Relaxed structures from a DFT study of the gas-phase oxidative addition Rh(C2H4)Cp + H2 → RhH2(C2H4)Cp

They can include metastable forms and fragments. Learned potentials proposed many of the starting structures.

A free molecule (7 C, 11 H and 1 Rh atoms, singlet), relaxed in ωB97X-D3(BJ):
19
pbc="F F F"
Rh 0.12 0.245 -0.517
C 0.978 1.957 0.406
H 1.341 1.67 1.398
H 1.718 2.458 -0.223
C -0.395 2.181 0.194
H -0.723 2.856 -0.599
H -1.102 2.069 1.022
C -1.062 -1.053 0.968
H -1.768 -0.666 1.701
C -1.367 -1.433 -0.363
H -2.348 -1.394 -0.834
C -0.148 -1.865 -0.987
H -0.051 -2.256 -1.999
C 0.897 -1.801 -0.003
H 1.936 -2.091 -0.154
C 0.338 -1.281 1.19
H 0.873 -1.095 2.12
H -0.454 0.887 -1.79
H 1.216 0.613 -1.53

An intermediate (7 C, 11 H and 1 Rh atoms, singlet), relaxed in ωB97X-D3(BJ):
19
pbc="F F F"
Rh 0.214 -0.46 -0.207
C -1.559 -0.933 -1.234
H -2.411 -0.459 -0.733
H -1.693 -2.001 -1.427
C -0.715 -0.161 -2.071
H -0.917 0.906 -2.213
H -0.196 -0.633 -2.91
C 0.961 1.573 0.444
H 1.312 2.335 -0.249
C 1.748 0.583 1.075
H 2.824 0.45 0.964
C 0.89 -0.205 1.929
H 1.215 -1.027 2.566
C -0.427 0.298 1.824
H -1.305 -0.07 2.352
C -0.402 1.351 0.845
H -1.259 1.949 0.535
H 0.563 -2.02 -0.451
H 1.156 -1.478 -1.04
